Relaxed structures from a DFT study of MoCp2 adsorbed on Si-terminated tetragonal MoSi2(112)

They can include metastable forms and reference structures, such as a clean host or a free molecule. Learned potentials proposed many of the starting structures, and made any amorphous part.

A slab (C10H10Mo33Si80), relaxed in rev-vdW-DF2 with the first 64 atoms held:
133
Lattice="12.8556 0 0 -0.0108 12.8556 0 0 0 27.5" pbc="T T F"
Si 0.033 0.033 6
Si 6.461 0.033 6
Si 3.244 3.247 6
Si 9.672 3.247 6
Si 0.028 6.461 6
Si 6.456 6.461 6
Si 3.239 9.675 6
Si 9.667 9.675 6
Si 4.03 0.817 6.673
Si 10.458 0.817 6.673
Si 0.814 4.031 6.673
Si 7.242 4.031 6.673
Si 4.025 7.245 6.673
Si 10.453 7.245 6.673
Si 0.808 10.459 6.673
Si 7.236 10.459 6.673
Mo 1.63 1.631 7.321
Mo 8.058 1.631 7.321
Mo 4.841 4.845 7.321
Mo 11.269 4.845 7.321
Mo 1.624 8.059 7.321
Mo 8.052 8.059 7.321
Mo 4.836 11.273 7.321
Mo 11.263 11.273 7.321
Si 5.657 2.445 7.968
Si 12.085 2.445 7.968
Si 2.44 5.659 7.968
Si 8.868 5.659 7.968
Si 5.652 8.873 7.968
Si 12.079 8.873 7.968
Si 2.435 12.087 7.968
Si 8.863 12.087 7.968
Si 0.015 0.015 8.641
Si 6.443 0.015 8.641
Si 3.226 3.229 8.641
Si 9.654 3.229 8.641
Si 0.01 6.443 8.641
Si 6.438 6.443 8.641
Si 3.221 9.657 8.641
Si 9.649 9.657 8.641
Mo 4.042 0.829 9.289
Mo 10.47 0.829 9.289
Mo 0.826 4.043 9.289
Mo 7.253 4.043 9.289
Mo 4.037 7.257 9.289
Mo 10.465 7.257 9.289
Mo 0.82 10.471 9.289
Mo 7.248 10.471 9.289
Si 1.642 1.643 9.937
Si 8.069 1.643 9.937
Si 4.853 4.857 9.937
Si 11.281 4.857 9.937
Si 1.636 8.071 9.937
Si 8.064 8.071 9.937
Si 4.847 11.285 9.937
Si 11.275 11.285 9.937
Si 5.639 2.427 10.609
Si 12.066 2.427 10.609
Si 2.422 5.641 10.609
Si 8.85 5.641 10.609
Si 5.633 8.855 10.609
Si 12.061 8.855 10.609
Si 2.417 12.069 10.609
Si 8.845 12.069 10.609
Mo 6.45 0.022 11.248
Mo 9.646 3.244 11.242
Mo 0.017 6.451 11.25
Mo 0.023 0.025 11.298
Mo 3.233 3.239 11.264
Mo 6.446 6.452 11.258
Mo 3.235 9.651 11.25
Mo 9.656 9.665 11.251
Si 10.459 0.828 11.846
Si 7.237 4.025 11.848
Si 10.455 7.227 11.838
Si 7.242 10.445 11.841
Si 0.828 10.45 11.846
Si 4.031 0.818 11.874
Si 0.801 4.042 11.869
Si 4.026 7.232 11.851
Si 1.619 1.638 12.601
Si 8.065 1.656 12.734
Si 4.826 4.846 12.733
Si 1.625 8.071 12.747
Si 8.045 8.07 12.735
Si 4.82 11.294 12.735
Si 11.25 11.271 12.69
Si 11.281 4.853 12.786
Mo 5.62 2.394 13.183
Mo 12.032 2.427 13.153
Mo 2.396 5.62 13.184
Mo 8.821 5.614 13.177
Mo 5.609 8.83 13.177
Mo 12.038 8.846 13.161
Mo 2.414 12.05 13.168
Mo 8.839 12.046 13.165
Si 6.465 0.075 13.816
Si 9.649 3.259 13.838
Si 0.009 6.471 13.827
Si 9.63 9.703 13.847
Si 3.197 3.209 13.895
Si 6.413 6.475 13.851
Si 3.203 9.699 13.851
Si 0.054 0.1 14.005
Si 10.33 0.855 14.298
Si 7.037 4.086 14.328
Si 3.855 7.277 14.332
Si 10.265 7.326 14.296
Si 0.644 10.518 14.29
Si 7.004 10.571 14.303
Si 3.915 0.799 14.515
Si 0.749 3.969 14.479
Mo 1.576 1.651 15.139
H 11.244 5.311 16.274
C 4.482 0.343 16.447
H 4.67 10.96 16.467
H 5.515 0.68 16.565
C 0.396 4.343 16.551
C 11.821 4.441 16.586
H 1.063 5.195 16.71
C 4.055 11.834 16.681
C 3.348 1.188 16.868
C 11.293 3.205 16.944
C 0.73 2.989 17.029
H 10.234 2.953 16.985
H 3.479 2.238 17.126
C 2.737 11.827 17.084
C 2.285 0.323 17.214
C 12.359 2.318 17.228
H 2.126 10.942 17.257
H 12.232 1.291 17.57
H 1.638 2.795 17.596
H 1.361 0.603 17.714

A slab (C10H10Mo33Si80), relaxed in rev-vdW-DF2 with the first 64 atoms held:
133
Lattice="12.8556 0 0 -0.0108 12.8556 0 0 0 27.5" pbc="T T F"
Si 0.033 0.033 6
Si 6.461 0.033 6
Si 3.244 3.247 6
Si 9.672 3.247 6
Si 0.028 6.461 6
Si 6.456 6.461 6
Si 3.239 9.675 6
Si 9.667 9.675 6
Si 4.03 0.817 6.673
Si 10.458 0.817 6.673
Si 0.814 4.031 6.673
Si 7.242 4.031 6.673
Si 4.025 7.245 6.673
Si 10.453 7.245 6.673
Si 0.808 10.459 6.673
Si 7.236 10.459 6.673
Mo 1.63 1.631 7.321
Mo 8.058 1.631 7.321
Mo 4.841 4.845 7.321
Mo 11.269 4.845 7.321
Mo 1.624 8.059 7.321
Mo 8.052 8.059 7.321
Mo 4.836 11.273 7.321
Mo 11.263 11.273 7.321
Si 5.657 2.445 7.968
Si 12.085 2.445 7.968
Si 2.44 5.659 7.968
Si 8.868 5.659 7.968
Si 5.652 8.873 7.968
Si 12.079 8.873 7.968
Si 2.435 12.087 7.968
Si 8.863 12.087 7.968
Si 0.015 0.015 8.641
Si 6.443 0.015 8.641
Si 3.226 3.229 8.641
Si 9.654 3.229 8.641
Si 0.01 6.443 8.641
Si 6.438 6.443 8.641
Si 3.221 9.657 8.641
Si 9.649 9.657 8.641
Mo 4.042 0.829 9.289
Mo 10.47 0.829 9.289
Mo 0.826 4.043 9.289
Mo 7.253 4.043 9.289
Mo 4.037 7.257 9.289
Mo 10.465 7.257 9.289
Mo 0.82 10.471 9.289
Mo 7.248 10.471 9.289
Si 1.642 1.643 9.937
Si 8.069 1.643 9.937
Si 4.853 4.857 9.937
Si 11.281 4.857 9.937
Si 1.636 8.071 9.937
Si 8.064 8.071 9.937
Si 4.847 11.285 9.937
Si 11.275 11.285 9.937
Si 5.639 2.427 10.609
Si 12.066 2.427 10.609
Si 2.422 5.641 10.609
Si 8.85 5.641 10.609
Si 5.633 8.855 10.609
Si 12.061 8.855 10.609
Si 2.417 12.069 10.609
Si 8.845 12.069 10.609
Mo 6.447 6.453 11.241
Mo 3.234 9.664 11.248
Mo 0.021 0.024 11.257
Mo 6.454 0.019 11.253
Mo 3.234 3.237 11.258
Mo 9.666 3.236 11.255
Mo 0.022 6.448 11.259
Mo 9.651 9.665 11.263
Si 4.037 0.804 11.839
Si 10.434 7.257 11.843
Si 10.444 0.816 11.852
Si 0.811 4.034 11.852
Si 7.236 4.026 11.85
Si 4.029 7.246 11.869
Si 0.8 10.457 11.854
Si 7.227 10.453 11.904
Si 1.639 1.623 12.714
Si 4.845 4.833 12.717
Si 11.284 4.827 12.708
Si 1.633 8.052 12.716
Si 8.05 8.062 12.737
Si 4.852 11.258 12.745
Si 11.273 11.267 12.737
Si 8.068 1.623 12.751
Mo 5.615 2.41 13.165
Mo 12.041 2.401 13.18
Mo 2.406 5.617 13.186
Mo 8.824 5.614 13.159
Mo 5.612 8.826 13.217
Mo 12.04 8.829 13.174
Mo 2.39 12.044 13.164
Mo 8.821 12.049 13.182
Si 6.444 6.394 13.789
Si 3.228 9.614 13.809
Si 9.681 9.634 13.843
Si 6.447 12.832 13.832
Si 3.261 3.219 13.853
Si 9.688 3.208 13.85
Si 0.087 6.42 13.854
Si 0.042 12.849 13.852
Si 10.523 0.608 14.332
Si 4.021 0.737 14.306
Si 0.891 3.824 14.332
Si 7.311 3.851 14.341
Si 10.62 6.946 14.293
Si 0.857 10.295 14.349
Si 4.102 7.109 14.39
Si 7.373 10.205 14.553
H 8.245 7.457 15.414
H 4.433 11.231 15.423
C 7.872 7.708 16.401
C 4.796 10.974 16.41
H 6.18 6.236 16.677
H 6.527 12.399 16.657
Mo 6.338 9.331 16.785
C 6.783 7.053 17.065
H 9.37 9.245 17.09
H 3.29 9.45 17.107
C 5.909 11.599 17.058
C 8.48 8.653 17.289
C 4.192 10.026 17.295
C 6.681 7.642 18.348
C 6.029 11.003 18.336
C 7.723 8.618 18.489
C 4.968 10.047 18.488
H 5.943 7.385 19.104
H 6.775 11.258 19.084
H 7.908 9.218 19.376
H 4.787 9.446 19.374
